Relaxed structures: P-3m1 La2O2S(0001) on R-3m LaSb5O12(10-11)

6 cells of La2O2S(0001) on 2 of LaSb5O12(10-11), with [1-100] along [01-1-1]; the film is strained by +4.0% and −3.4% in the plane and −0.1% along its normal. The learned potential PET-MAD placed the film on the substrate, for up to three pairs of terminations. DFT then relaxed up to 6 Å on each side of the interface, with the rest of the substrate held and the rest of the film rigid, and the same atoms of each slab alone.

The interface (44 La, 132 O, 18 S and 40 Sb atoms), relaxed in r2SCAN+rVV10:
234
Lattice="3.0515 6.1866 0 -10.7449 6.1866 0 0 0 57.6" pbc="T T F"
O -6.254 8.599 6.646
O -1.379 7.828 6.846
Sb -3.046 6.872 7.058
Sb -3.035 2.374 8.059
Sb -6.695 8.94 8.375
O -2.518 5.581 8.486
O -3.909 7.928 8.501
O -0.196 1.456 8.644
O -6.224 10.933 8.638
O -8.441 9.483 9.013
O -4.41 3.24 9.205
O 0.075 6.935 9.159
O -6.793 7.066 9.166
O -0.033 4.337 9.29
O -6.663 4.441 9.377
Sb 0.634 2.589 9.938
Sb -8.074 5.66 10.016
Sb -1.201 5.703 10.034
La 2.271 5.796 10.047
Sb -3.052 8.855 10.046
La -4.621 5.775 10.201
O -9.282 7.056 10.613
O -2.442 7.106 10.73
O -2.466 4.495 10.945
O -4.794 8.334 10.879
O -0.917 2.006 11.088
O -6.276 10.752 11.163
O 1.427 3.594 11.509
O -5.371 3.603 11.616
O -6.829 5.94 11.573
O 0.019 5.94 11.58
Sb -2.308 2.884 12.139
Sb -6.154 9.082 12.156
O -4.504 5.778 12.725
O 2.394 5.778 12.725
Sb -6.168 4.743 13.005
Sb 0.731 4.743 13.005
O -0.933 3.709 13.285
O -4.78 9.896 13.285
Sb -10.039 6.626 13.887
Sb -3.141 6.626 13.887
O -5.478 3.558 14.426
O 1.42 3.558 14.426
O -6.926 5.886 14.426
O -0.027 5.886 14.426
O -0.657 1.285 15.051
O -2.985 5.029 15.051
O -4.504 7.472 15.051
O -6.832 11.215 15.051
O -3.01 2.417 15.257
O -6.857 8.604 15.257
Sb -4.244 3.795 15.949
La -0.795 3.795 15.949
Sb -6.168 6.888 15.949
Sb 0.731 6.888 15.949
Sb -8.091 9.981 15.949
La -4.642 9.981 15.949
O -5.478 5.172 16.642
O 1.42 5.172 16.642
O -7.831 6.304 16.848
O -0.933 6.304 16.848
O -9.351 8.747 16.848
O -2.452 8.747 16.848
O -1.563 1.703 17.473
O -3.01 4.031 17.473
O -5.41 7.89 17.473
O -6.857 10.218 17.473
Sb -9.195 7.151 18.011
Sb -2.296 7.151 18.011
O -0.657 3.88 18.614
O -4.504 10.067 18.614
Sb -2.321 2.846 18.894
Sb -6.168 9.033 18.894
O -7.831 7.998 19.174
O -0.933 7.998 19.174
Sb -6.192 4.728 19.776
Sb 0.706 4.728 19.776
O -1.631 1.661 20.314
O -3.079 3.989 20.314
O -5.478 7.847 20.314
O -6.926 10.175 20.314
O 0.862 3.131 20.939
O -7.555 5.574 20.939
O -0.657 5.574 20.939
O -2.985 9.318 20.939
O -9.909 6.707 21.145
O -3.01 6.707 21.145
Sb -0.398 1.897 21.838
Sb -2.321 4.991 21.838
La -7.693 8.084 21.838
Sb -4.244 8.084 21.838
La -0.795 8.084 21.838
Sb -6.168 11.177 21.838
O -1.631 3.275 22.53
O -5.478 9.461 22.53
O -3.985 4.407 22.737
O -5.504 6.85 22.737
O 1.395 6.85 22.737
O -7.831 10.594 22.737
O 0.836 2.134 23.361
O -8.461 5.992 23.361
O -1.563 5.992 23.361
O -3.01 8.321 23.361
Sb -5.348 5.253 23.9
Sb 1.55 5.253 23.9
O -7.555 8.17 24.502
O -0.657 8.17 24.502
Sb -9.219 7.135 24.782
Sb -2.321 7.135 24.782
O -3.971 6.084 25.054
O 2.909 6.102 25.06
Sb -2.328 2.82 25.614
Sb -6.215 9.058 25.64
O 0.83 2.114 26.194
O -8.546 5.915 26.215
O -3.125 8.3 26.183
O -1.633 6.003 26.255
O -3.734 3.689 26.749
O -6.026 7.396 26.71
O 0.824 7.417 26.729
O -7.524 9.867 26.863
O -6.168 4.777 27.037
O 0.803 4.811 27.077
La -3.822 6.124 27.567
Sb -7.3 6.254 27.677
Sb -2.323 9.279 27.689
La 2.909 6.199 27.79
Sb -9.208 9.295 27.775
Sb -0.369 6.228 27.852
O -8.524 7.543 28.437
O -1.725 7.588 28.433
O -0.156 2.442 28.549
O -4.111 8.634 28.619
O -1.675 5.026 28.74
O -8.515 5.045 28.872
O -5.958 6.551 29.139
O -4.69 4.168 29.16
O 0.963 6.609 29.182
O -8.499 10.197 29.333
Sb -1.795 3.112 29.458
Sb -5.13 9.648 29.857
Sb -5.387 5.435 30.641
O -0.699 3.424 31.049
O -6.724 3.958 31.024
O -6.278 9.496 31.336
La 1.544 3.56 31.558
O -6.689 6.474 31.792
O -9.878 7.439 32.001
O -2.966 3.244 32.233
O 0.585 5.599 32.164
O -3.029 7.309 32.289
La -1.666 5.262 32.628
La -1.427 1.385 32.67
La -8.697 5.773 32.763
La -4.986 3.03 32.921
La -5.166 7.561 33.11
S -7.845 11.643 34.62
S -0.473 3.391 34.671
S -4.078 5.383 34.686
S -0.71 7.405 34.744
S -7.567 7.513 34.741
S -4.334 9.734 34.68
La -2.732 3.364 36.635
La 0.577 5.424 36.605
La -9.931 7.52 36.608
La -6.627 9.606 36.638
La -6.339 5.461 36.67
La -2.999 7.485 36.685
O -1.495 1.357 37.275
O -5.077 3.419 37.275
O -8.658 5.481 37.275
O -1.76 5.481 37.275
O -5.342 7.544 37.275
O -8.923 9.606 37.275
O -2.739 3.361 39.05
O -6.321 5.423 39.05
O 0.577 5.423 39.05
O -9.903 7.485 39.05
O -3.004 7.486 39.05
O -6.586 9.548 39.05
La -1.48 1.332 39.682
La -5.062 3.394 39.682
La -8.644 5.457 39.682
La -1.746 5.457 39.682
La -5.327 7.519 39.682
La -8.909 9.581 39.682
S -0.463 3.392 41.623
S -4.044 5.454 41.623
S -7.626 7.516 41.623
S -0.728 7.516 41.623
S -4.309 9.578 41.623
S -7.891 11.64 41.623
La -2.758 3.385 43.563
La -6.34 5.447 43.563
La 0.559 5.447 43.563
La -9.921 7.509 43.563
La -3.023 7.51 43.563
La -6.605 9.572 43.563
O -1.495 1.357 44.196
O -5.077 3.419 44.196
O -8.658 5.481 44.196
O -1.76 5.481 44.196
O -5.342 7.544 44.196
O -8.923 9.606 44.196
O -2.739 3.361 45.971
O -6.321 5.423 45.971
O 0.577 5.423 45.971
O -9.903 7.485 45.971
O -3.004 7.486 45.971
O -6.586 9.548 45.971
La -1.482 1.337 46.6
La -5.063 3.4 46.6
La -8.645 5.462 46.6
La -1.747 5.462 46.6
La -5.329 7.524 46.6
La -8.91 9.586 46.6
S -0.463 3.398 48.556
S -4.045 5.46 48.556
S -7.626 7.522 48.556
S -0.728 7.522 48.556
S -4.31 9.584 48.556
S -7.892 11.646 48.556
La -2.759 3.392 50.522
La -6.34 5.455 50.522
La 0.558 5.455 50.522
La -9.922 7.517 50.522
La -3.024 7.517 50.522
La -6.605 9.579 50.522
O -1.467 1.32 51.085
O -5.049 3.383 51.085
O -8.63 5.445 51.085
O -1.732 5.445 51.085
O -5.314 7.507 51.085
O -8.895 9.569 51.085

The strained slab of P-3m1 La2O2S(0001) alone (36 La, 36 O and 18 S atoms), relaxed in r2SCAN+rVV10:
90
Lattice="3.0515 6.1866 0 -10.7449 6.1866 0 0 0 32" pbc="T T F"
O 0.514 1.228 6.56
O -3.07 3.292 6.56
O -6.649 5.352 6.56
O 0.25 5.353 6.56
O -3.332 7.412 6.56
O -6.914 9.477 6.56
La -1.777 1.215 7.128
La -5.358 3.279 7.128
La 1.539 3.278 7.128
La -8.941 5.34 7.128
La -2.043 5.342 7.127
La -5.624 7.402 7.128
S -0.762 3.281 9.073
S -4.344 5.343 9.073
S 2.554 5.343 9.073
S -7.926 7.405 9.073
S -1.027 7.405 9.073
S -4.609 9.467 9.073
La 0.518 1.221 11.016
La -3.063 3.283 11.016
La -6.645 5.345 11.016
La 0.253 5.345 11.016
La -3.328 7.408 11.016
La -6.91 9.47 11.016
O -1.803 1.257 11.652
O -5.385 3.319 11.652
O 1.513 3.319 11.652
O -8.966 5.381 11.652
O -2.068 5.381 11.652
O -5.65 7.443 11.652
O 0.534 1.199 13.427
O -3.047 3.261 13.427
O -6.629 5.323 13.427
O 0.269 5.323 13.427
O -3.313 7.385 13.427
O -6.894 9.447 13.427
La -1.789 1.232 14.059
La -5.37 3.294 14.059
La 1.528 3.294 14.059
La -8.952 5.357 14.059
La -2.054 5.356 14.059
La -5.636 7.419 14.059
S -0.771 3.292 16
S -4.353 5.354 16
S 2.546 5.354 16
S -7.934 7.416 16
S -1.036 7.416 16
S -4.618 9.478 16
La 0.515 1.223 17.941
La -3.066 3.285 17.941
La -6.648 5.347 17.941
La 0.25 5.347 17.941
La -3.331 7.409 17.941
La -6.913 9.472 17.941
O -1.803 1.257 18.573
O -5.385 3.319 18.573
O 1.513 3.319 18.573
O -8.966 5.381 18.573
O -2.068 5.381 18.573
O -5.65 7.443 18.573
O 0.534 1.199 20.348
O -3.047 3.261 20.348
O -6.629 5.323 20.348
O 0.269 5.323 20.348
O -3.313 7.385 20.348
O -6.894 9.447 20.348
La -1.79 1.237 20.977
La -5.372 3.3 20.977
La 1.526 3.299 20.977
La -8.953 5.362 20.977
La -2.055 5.362 20.977
La -5.637 7.424 20.977
S -0.771 3.297 22.933
S -4.353 5.36 22.933
S 2.545 5.36 22.933
S -7.935 7.422 22.933
S -1.036 7.422 22.933
S -4.618 9.484 22.933
La 0.515 1.23 24.899
La -3.067 3.292 24.899
La -6.649 5.354 24.899
La 0.25 5.354 24.899
La -3.332 7.417 24.899
La -6.914 9.479 24.899
O -1.775 1.22 25.462
O -5.357 3.282 25.462
O 1.541 3.282 25.462
O -8.939 5.345 25.462
O -2.04 5.345 25.462
O -5.622 7.407 25.462
